Relaxed structures: Mo(110) on CaTiO3(001) (orthorhombic perovskite structure)

The metal film is strained to fit the substrate, and the learned potential PET-MAD placed it. DFT then relaxed the substrate's upper half and the film's two nearest planes, with the rest of the film rigid.

The substrate's slab alone (8 Ca, 24 O and 8 Ti atoms), relaxed in r2SCAN+rVV10:
40
Lattice="5.4347 0 0 0 7.6078 0 0 0 29.4321" pbc="T T F"
O 4.517 0.058 5.5
O 4.517 3.744 5.5
O 2.549 5.705 5.979
Ca 0.188 5.705 6.199
Ca 0.227 1.901 6.401
O 2.591 1.901 6.447
Ti 3.031 3.855 6.432
Ti 3.031 7.555 6.432
O 1.121 3.99 7.495
O 1.121 7.42 7.495
O 3.794 4.058 8.058
O 3.794 7.353 8.058
O 5.297 1.902 8.684
Ti 0.14 0.014 9.054
Ca 2.972 1.901 9.133
Ti 0.14 3.789 9.054
Ca 2.568 5.705 9.132
O 0.127 5.705 9.452
O 1.579 0.308 10.22
O 1.579 3.496 10.22
O 4.305 0.302 10.692
O 4.305 3.501 10.691
O 2.836 5.705 11.432
Ti 2.855 0.012 11.841
Ca 0.255 1.902 11.76
Ti 2.855 3.791 11.841
Ca 5.289 5.705 11.75
O 2.576 1.902 12.206
O 1.071 4.057 12.832
O 1.071 7.354 12.832
O 3.827 3.993 13.403
O 3.827 7.418 13.403
O 5.302 1.902 14.44
Ca 2.937 1.902 14.491
Ti 0.307 3.856 14.458
Ti 0.307 7.555 14.458
Ca 2.9 5.705 14.702
O 5.262 5.705 14.913
O 1.791 0.06 15.393
O 1.791 3.743 15.393

The strained film alone (24 Mo atoms), relaxed in r2SCAN+rVV10:
24
Lattice="5.4347 0 0 0 7.6078 0 0 0 29.4321" pbc="T T F"
Mo 0.581 1.748 17.591
Mo 3.298 1.748 17.591
Mo 2.392 4.284 17.591
Mo 5.109 4.284 17.591
Mo 1.486 6.82 17.592
Mo 4.204 6.82 17.591
Mo 2.39 0.477 19.745
Mo 5.107 0.477 19.745
Mo 1.484 3.013 19.745
Mo 4.201 3.013 19.745
Mo 0.578 5.549 19.745
Mo 3.296 5.549 19.745
Mo 0.58 1.746 21.981
Mo 3.297 1.746 21.981
Mo 2.391 4.282 21.981
Mo 5.109 4.282 21.981
Mo 1.485 6.818 21.981
Mo 4.203 6.818 21.981
Mo 2.391 0.478 24.204
Mo 5.108 0.478 24.204
Mo 1.485 3.014 24.204
Mo 4.203 3.014 24.204
Mo 0.58 5.55 24.204
Mo 3.297 5.55 24.204
